Relaxed surfaces of ZnHgS2 (Pna21)

Miller indices refer to the conventional cell with roughly a = 6.8 Å, b = 8.0 Å, c = 6.5 Å. A slab's termination, or an adsorbate's site, needn't be the most stable one. Unless it was free, the lattice is the bulk crystal's, which may come from another functional.

A (110) slab (8 Hg, 16 S and 8 Zn atoms), relaxed in r2SCAN+rVV10 with the first 12 atoms held:
32
Lattice="6.5223 0 0 0 10.4949 0 0 0 23.6338" pbc="T T F"
Zn 3.263 2.544 10.13
S 5.584 2.699 10.114
S 2.323 8.533 10.798
Zn 0.001 8.493 10.948
S 5.827 6.295 11.254
Hg 3.282 6.243 11.377
Hg 0.021 1.779 12.29
S 2.566 1.908 12.257
S 5.827 9.853 12.704
Hg 3.282 9.983 12.671
Hg 0.021 5.519 13.584
S 2.566 5.466 13.707
S 2.626 8.177 6.977
S 5.82 5.226 7.463
Hg 0.43 7.356 7.513
Hg 3.575 6.1 7.865
S 2.672 1.156 8.388
Zn 3.245 9.472 8.837
Hg 0.342 0.838 8.912
S 5.592 9.207 8.922
S 2.343 4.645 9.616
Zn 0.009 4.76 9.631
Zn 3.241 3.26 14.053
S 5.586 3.198 14.189
Zn 3.566 7.206 14.799
Zn 6.513 9.061 14.835
S 2.361 9.111 14.911
S 5.679 7.014 15.425
Zn 0.259 1.925 15.659
Hg 3.675 0.635 16.103
S 2.33 2.64 16.089
S 5.959 0.049 16.557

A (010) slab (8 Hg, 16 S and 8 Zn atoms), relaxed in r2SCAN+rVV10:
32
Lattice="6.5223 0 0 0 6.8349 0 0 0 28.3125" pbc="T T F"
S 5.878 6.324 6.936
S 2.277 3.745 7.182
Hg 3.587 5.765 7.516
Zn 0.193 4.381 7.695
Hg 0.025 0.63 9.106
Zn 3.178 2.856 9.125
S 5.538 2.995 9.072
S 2.565 0.618 9.257
S 2.519 4.071 11.026
Hg 6.489 4.031 11.246
Zn 3.221 6.304 11.167
S 5.554 6.409 11.25
S 2.284 0.44 13.047
Zn 6.483 0.53 13.14
Hg 3.222 2.819 13.127
S 5.773 2.744 13.306
S 5.773 6.161 15.007
Zn 6.483 3.947 15.172
Hg 3.222 6.236 15.185
S 2.284 3.858 15.265
Hg 6.489 0.613 17.066
Zn 3.221 2.886 17.146
S 5.554 2.992 17.063
S 2.519 0.654 17.287
S 2.565 4.035 19.055
Hg 0.025 4.048 19.207
Zn 3.178 6.273 19.188
S 5.538 6.413 19.24
Zn 0.193 0.964 20.617
Hg 3.587 2.347 20.797
S 2.277 0.328 21.131
S 5.878 2.907 21.377

A (110) slab (8 Hg, 16 S and 8 Zn atoms), relaxed in r2SCAN+rVV10 with the first 14 atoms held:
32
Lattice="6.5223 0 0 0 10.4949 0 0 0 23.846" pbc="T T F"
S 5.827 5.402 10.13
Hg 3.282 5.532 10.097
Hg 0.021 1.068 11.01
S 2.566 1.015 11.133
Zn 3.263 9.312 11.439
S 5.584 9.272 11.589
S 2.323 4.612 12.273
Zn 0.001 4.766 12.257
Zn 3.263 2.544 12.744
S 5.584 2.699 12.727
S 2.323 8.533 13.411
Zn 0.001 8.493 13.561
S 5.827 6.295 13.867
Hg 3.282 6.243 13.99
S 2.377 0.252 6.948
S 5.624 8.638 7.4
Zn 0.254 0.061 7.619
Zn 3.499 9.102 7.955
S 2.4 4.224 8.103
S 5.781 1.847 8.664
Hg 3.125 1.919 8.719
Zn 0.344 3.842 8.839
Hg 6.498 7.846 9.616
S 2.556 7.971 9.696
Hg 3.629 10.161 14.819
S 2.506 1.922 14.874
Hg 6.405 1.619 14.982
S 5.922 9.699 15.452
Hg 0.307 5.019 15.882
Zn 3.547 3.582 16.075
S 2.629 5.612 16.366
S 5.595 3.154 16.857

A (210) slab (16 Hg, 32 S and 16 Zn atoms), relaxed in r2SCAN+rVV10 with the first 24 atoms held:
64
Lattice="6.5223 0 0 0 17.3327 0 0 0 26.1221" pbc="T T F"
S 5.827 12.773 10.933
Hg 3.282 12.907 10.939
Hg 0.021 15.207 11.262
S 2.566 15.34 11.269
S 5.827 2.494 11.625
Hg 3.282 2.407 11.726
S 2.323 4.765 11.859
Zn 0.001 4.683 11.991
Zn 3.263 9.265 12.571
S 5.584 9.417 12.602
S 2.323 11.378 12.74
Zn 0.001 11.53 12.771
Zn 3.263 16.112 13.351
S 5.584 16.03 13.483
Hg 0.021 1.056 13.615
S 2.566 0.969 13.717
S 5.827 5.455 14.073
Hg 3.282 5.588 14.08
Hg 0.021 7.888 14.402
S 2.566 8.022 14.409
S 5.827 12.508 14.765
Hg 3.282 12.421 14.867
S 2.323 14.779 15
Zn 0.001 14.697 15.131
S 5.586 13.182 7.073
S 2.65 15.754 7.359
S 5.865 2.623 7.684
Zn 3.504 13.708 7.669
Hg 0.329 15.152 7.71
S 2.604 5.505 8.046
Hg 3.586 3.268 8.268
S 5.917 9.707 8.319
Hg 0.334 4.714 8.487
S 2.29 12.052 8.686
Zn 6.435 11.898 8.817
Hg 3.605 9.927 9.017
Zn 3.276 16.622 9.417
S 5.611 16.695 9.422
S 2.34 1.413 9.568
Zn 6.52 1.487 9.604
Zn 3.269 6.099 10.185
S 5.605 6.018 10.315
Hg 6.499 8.441 10.397
S 2.545 8.289 10.59
S 5.574 2.094 15.744
Zn 3.239 1.895 15.771
S 2.348 4.059 15.908
Zn 0.02 4.21 15.937
Zn 3.219 8.783 16.539
S 5.57 8.718 16.631
S 2.547 11.004 16.852
Hg 6.493 11.108 16.854
Hg 0.35 0.431 17.083
S 5.775 15.488 17.199
Hg 3.147 15.706 17.3
Hg 3.563 5.572 17.62
S 2.661 0.801 17.711
Zn 0.23 7.088 17.7
S 5.906 5.036 18.003
S 2.33 7.573 18.292
Zn 3.488 12.407 18.396
Zn 0.237 13.912 18.531
S 5.613 12.046 19.019
S 2.364 14.18 19.168

A (100) slab (8 Hg, 16 S and 8 Zn atoms), relaxed in r2SCAN+rVV10:
32
Lattice="6.5223 0 0 0 7.9641 0 0 0 25.7136" pbc="T T F"
S 5.908 6.824 6.883
S 5.609 3.154 7.052
Hg 3.627 6.953 7.677
Zn 3.534 3.02 7.804
Hg 6.415 1.024 8.038
S 2.293 4.878 8.213
Zn 6.448 4.986 8.181
S 2.491 1.104 8.451
S 5.777 5.087 10.436
S 5.552 0.854 10.58
Zn 3.233 0.988 10.684
Hg 3.227 4.978 10.677
Hg 6.473 2.945 11.635
Zn 6.465 6.968 11.625
S 2.273 7.091 11.671
S 2.503 2.856 11.861
S 5.764 6.838 13.853
S 5.535 3.109 14.042
Zn 3.203 2.986 14.089
Hg 3.211 6.927 14.079
Hg 6.488 0.995 15.036
Zn 6.495 4.97 15.029
S 2.291 4.836 15.133
S 2.516 1.105 15.277
S 5.752 5.086 17.263
S 5.554 0.896 17.501
Zn 3.186 1.004 17.533
Hg 3.154 5.006 17.675
Zn 0.273 7.002 17.91
Hg 0.366 2.971 18.037
S 2.348 7.136 18.662
S 2.647 2.842 18.83

A (320) slab (24 Hg, 48 S and 24 Zn atoms), relaxed in r2SCAN+rVV10:
96
Lattice="6.5223 0 0 0 27.5265 0 0 0 24.3554" pbc="T T F"
S 2.262 27.039 6.92
S 2.277 6.185 7.002
S 5.826 24.582 6.972
S 5.536 4.072 7.064
S 5.806 17.455 7.104
S 5.537 10.666 7.231
S 2.611 13.267 7.248
S 2.563 20.403 7.151
Hg 3.544 18.206 7.636
Hg 0.32 19.596 7.643
Hg 3.494 25.017 7.597
Zn 3.418 4.399 7.738
Zn 0.156 5.911 7.689
Hg 0.289 12.697 7.659
Zn 0.215 26.513 7.679
Zn 3.459 11.264 7.802
Hg 3.192 0.552 9.02
Hg 6.452 2.856 9.049
Hg 3.225 7.422 8.975
S 5.778 7.417 9.141
Zn 6.439 9.657 9.104
S 2.27 9.785 9.064
S 2.308 16.5 9.131
Zn 6.485 16.539 9.131
Hg 6.493 23.451 9.134
S 5.764 0.377 9.211
Zn 3.242 14.368 9.188
S 5.579 14.409 9.206
Zn 3.219 21.249 9.21
S 2.498 3.003 9.289
S 5.557 21.101 9.338
S 2.524 23.465 9.384
S 5.778 17.779 11.01
S 2.279 20.093 11.011
S 5.775 10.681 11.114
S 2.28 26.781 11.096
Hg 3.225 10.855 11.243
Hg 6.482 13.16 11.243
S 2.522 13.324 11.177
Hg 3.209 17.699 11.213
Zn 6.466 20.015 11.188
S 5.541 24.769 11.185
Zn 6.472 26.902 11.222
S 5.544 3.872 11.275
Zn 3.216 4.023 11.285
Hg 0.008 6.218 11.349
S 2.543 6.249 11.252
Zn 3.207 24.652 11.278
Hg 3.269 0.571 13.006
S 5.804 0.539 13.103
Zn 6.477 2.766 13.07
S 2.283 2.917 13.08
Zn 3.211 7.413 13.134
Zn 6.469 9.663 13.077
Hg 6.47 16.616 13.143
Hg 3.221 21.155 13.112
Hg 6.486 23.46 13.112
S 2.279 9.546 13.17
Zn 3.205 14.3 13.167
S 5.783 20.991 13.178
S 2.514 23.634 13.241
S 5.541 7.534 13.26
S 5.54 14.222 13.344
S 2.517 16.536 13.345
S 5.785 10.85 14.972
S 2.296 13.214 15.018
S 5.759 3.785 15.066
S 2.503 6.411 15.145
Zn 6.481 13.066 15.146
S 2.318 19.906 15.149
Hg 3.232 10.864 15.221
Zn 3.224 17.776 15.225
S 5.57 17.815 15.224
Zn 6.503 19.947 15.167
S 2.516 26.898 15.214
Hg 3.191 3.933 15.306
Hg 6.453 6.237 15.336
S 5.531 24.53 15.292
Zn 3.178 24.658 15.251
Hg 6.486 26.893 15.38
Zn 0.157 2.39 16.617
Zn 0.197 23.051 16.554
Zn 3.417 0.877 16.666
Zn 3.476 7.802 16.676
Hg 3.581 14.719 16.712
Hg 0.283 16.109 16.719
Hg 3.55 21.618 16.697
Hg 0.233 9.298 16.758
S 5.872 21.048 17.107
S 2.276 23.649 17.124
S 5.824 13.912 17.205
S 2.275 2.717 17.292
S 2.545 16.86 17.252
S 5.538 0.604 17.353
S 5.524 7.276 17.435
S 2.564 9.733 17.383

A (120) slab (12 Hg, 24 S and 12 Zn atoms), relaxed in r2SCAN+rVV10:
48
Lattice="6.5223 0 0 0 15.8206 0 0 0 22.4987" pbc="T T F"
S 2.297 15.771 6.85
S 2.601 4.165 6.971
S 2.318 11.64 7.066
S 2.636 7.923 7.196
Hg 0.353 3.906 7.813
Hg 0.325 7.937 7.847
Zn 0.251 11.854 7.828
Zn 0.301 15.745 7.809
Hg 3.153 1.966 8.049
Hg 3.139 13.762 8.092
Zn 3.18 5.972 8.296
Zn 3.158 9.888 8.296
S 5.743 13.813 8.342
S 5.526 10.023 8.362
S 5.721 1.796 8.525
S 5.527 5.919 8.586
S 2.25 5.849 10.464
S 2.269 1.761 10.578
S 2.487 10.007 10.563
S 2.535 13.838 10.697
Zn 6.469 1.909 10.777
Zn 6.439 5.833 10.75
Hg 6.456 9.869 10.812
Hg 0.014 13.896 10.889
Hg 3.275 3.821 11.61
Hg 3.194 7.848 11.687
Zn 3.178 11.884 11.748
Zn 3.208 15.808 11.722
S 5.796 3.879 11.802
S 5.53 0.136 11.921
S 5.748 7.71 11.936
S 5.511 11.869 12.035
S 2.266 11.798 13.913
S 2.46 0.1 13.974
S 2.265 7.695 14.136
S 2.482 3.904 14.157
Zn 6.419 7.829 14.203
Zn 6.441 11.745 14.202
Hg 6.4 3.956 14.407
Hg 6.414 15.751 14.45
Zn 3.562 1.973 14.69
Zn 3.512 5.863 14.671
Hg 3.586 9.781 14.652
Hg 3.614 13.811 14.686
S 5.897 9.794 15.303
S 5.579 6.077 15.432
S 5.862 13.553 15.528
S 5.558 1.946 15.648

A (210) slab (32 Hg, 64 S and 32 Zn atoms), relaxed in r2SCAN+rVV10:
128
Lattice="6.5223 0 0 0 34.6654 0 0 0 26.9024" pbc="T T F"
S 5.563 31.296 6.93
S 2.297 33.393 7.111
Zn 3.448 31.536 7.617
Zn 0.175 33.047 7.748
S 5.553 3.185 7.803
S 5.526 20.517 7.825
S 2.627 5.749 8.1
S 2.592 23.074 8.137
Zn 3.469 3.697 8.435
S 5.84 9.967 8.435
Zn 3.445 21.022 8.445
S 5.858 27.293 8.368
Hg 0.298 5.164 8.461
Hg 0.26 22.489 8.48
Hg 6.397 29.712 8.7
S 2.584 12.837 8.82
S 2.472 29.971 8.966
Hg 3.557 10.592 9.053
S 5.841 17.028 9.051
Hg 3.572 27.697 9.077
Hg 3.224 34.409 9.215
Hg 0.313 12.047 9.264
S 5.783 34.421 9.319
S 2.284 2.092 9.537
Zn 6.386 19.212 9.544
S 2.237 19.387 9.491
Zn 6.455 1.977 9.552
Hg 3.549 17.263 9.824
Zn 3.256 6.626 10.148
S 5.593 6.681 10.181
Zn 3.228 23.937 10.185
S 5.56 24.05 10.174
S 2.322 8.747 10.35
Zn 6.5 8.809 10.332
Zn 6.467 26.201 10.298
S 2.273 26.049 10.433
Zn 3.242 13.434 10.958
S 5.535 30.628 11.047
S 5.576 13.335 11.102
Hg 6.484 15.749 11.09
Zn 3.207 30.792 11.051
Hg 6.511 32.946 11.328
S 2.529 32.99 11.341
S 2.508 15.615 11.4
S 5.785 2.769 11.662
S 5.756 20.058 11.666
Hg 3.236 2.908 11.824
Hg 3.2 20.281 11.783
S 2.54 5.37 12.014
Hg 6.441 22.513 12.006
Hg 6.503 5.218 12.069
S 2.491 22.699 12.05
S 5.749 27.149 12.335
S 5.792 9.809 12.354
Hg 3.226 9.688 12.564
S 2.295 12.092 12.623
Hg 3.202 27.064 12.634
Zn 6.443 29.34 12.741
S 2.254 29.436 12.672
Zn 6.48 12.008 12.792
S 5.54 16.712 13.319
Zn 3.216 16.568 13.415
Zn 3.185 33.926 13.364
S 5.519 34.075 13.387
Zn 6.477 1.532 13.488
S 2.258 18.69 13.516
Zn 6.447 18.839 13.538
S 2.278 1.388 13.584
Zn 3.219 6.092 14.11
S 5.515 23.33 14.231
Zn 3.182 23.426 14.161
S 5.556 6.008 14.279
Hg 6.487 8.412 14.339
Hg 6.463 25.701 14.269
S 2.531 8.291 14.548
S 2.488 25.617 14.568
Hg 3.242 12.881 14.833
S 5.801 12.73 14.888
S 5.752 30.066 14.852
Hg 3.18 30.252 14.897
Hg 6.497 15.192 15.078
Hg 6.461 32.484 15.12
S 2.524 15.331 15.241
S 2.495 32.707 15.236
S 5.769 2.485 15.502
Hg 3.25 19.819 15.574
S 5.791 19.775 15.562
Hg 3.223 2.351 15.813
S 2.315 4.765 15.8
Zn 6.503 4.665 15.945
Zn 6.468 21.974 15.851
S 2.274 22.138 15.856
S 5.534 26.716 16.47
Zn 3.239 9.291 16.57
S 5.583 9.353 16.552
Zn 3.206 26.564 16.605
S 2.332 11.418 16.722
S 2.299 28.715 16.729
Zn 6.49 28.828 16.718
Zn 6.517 11.474 16.755
Hg 0.288 0.837 17.079
S 5.545 16.007 17.366
Zn 3.194 16.122 17.351
S 5.498 33.378 17.412
Zn 3.125 33.553 17.359
Hg 3.574 6.053 17.638
S 2.522 18.345 17.584
Hg 6.485 18.356 17.687
Hg 0.296 7.508 17.849
Hg 0.311 25.069 17.825
S 2.58 1.072 17.852
S 5.733 22.794 17.937
S 5.845 5.262 18.082
Hg 3.136 23.054 18.203
Hg 3.559 12.936 18.442
Hg 3.521 30.276 18.422
S 2.579 8.132 18.468
Zn 0.208 14.403 18.467
S 2.597 25.472 18.534
Zn 0.183 31.743 18.457
S 5.888 12.351 18.802
S 5.853 29.691 18.765
S 2.292 14.914 19.099
S 2.265 32.248 19.077
Zn 3.436 19.719 19.154
Zn 0.187 21.229 19.285
S 5.558 19.373 19.791
S 2.302 21.469 19.973

A (110) slab (16 Hg, 32 S and 16 Zn atoms), relaxed in r2SCAN+rVV10 with the first 24 atoms held:
64
Lattice="6.5223 0 0 0 20.9898 0 0 0 24.9608" pbc="T T F"
S 2.323 8.533 10.798
S 2.323 19.028 10.798
Zn 0.001 8.493 10.948
Zn 0.001 18.988 10.948
S 5.827 6.295 11.254
S 5.827 16.79 11.254
Hg 3.282 6.243 11.377
Hg 3.282 16.738 11.377
Hg 0.021 1.779 12.29
S 2.566 1.908 12.257
Hg 0.021 12.274 12.29
S 2.566 12.403 12.257
S 5.827 9.853 12.704
Hg 3.282 9.983 12.671
S 5.827 20.348 12.704
Hg 3.282 20.478 12.671
Hg 0.021 5.519 13.584
Hg 0.021 16.014 13.584
S 2.566 5.466 13.707
S 2.566 15.961 13.707
Zn 3.263 3.268 14.013
Zn 3.263 13.763 14.013
S 5.584 3.229 14.163
S 5.584 13.724 14.163
S 2.618 18.704 6.984
S 5.814 15.693 7.488
Hg 0.467 17.786 7.499
Hg 3.605 16.644 7.845
S 2.705 1.172 8.396
S 2.669 11.643 8.39
Hg 0.392 0.763 8.891
S 5.603 9.09 8.892
Hg 0.351 11.158 8.886
S 5.597 19.677 8.916
Zn 3.261 19.989 8.862
Zn 3.52 9.779 9.299
S 2.434 4.722 9.541
S 2.351 15.155 9.598
Zn 0.011 15.21 9.662
Zn 3.228 2.641 10.105
S 5.611 2.673 10.067
Zn 3.281 13.078 10.107
S 5.619 13.13 10.083
Zn 0.32 4.574 10.162
Zn 3.581 7.188 14.799
S 2.35 9.089 14.894
Zn 6.489 9.121 14.856
S 2.358 19.621 14.877
Zn 0.02 19.673 14.854
Zn 3.272 17.541 15.298
S 5.696 7.04 15.42
S 5.613 17.597 15.362
Zn 0.259 1.983 15.662
S 2.336 13.074 16.045
Hg 3.612 0.604 16.074
S 2.342 2.672 16.068
Hg 3.653 10.998 16.07
Zn 0 12.762 16.099
S 5.931 0.119 16.571
S 5.966 10.59 16.564
Hg 0.344 16.107 17.115
Hg 3.729 14.966 17.461
S 2.553 17.058 17.472
S 5.879 14.048 17.976
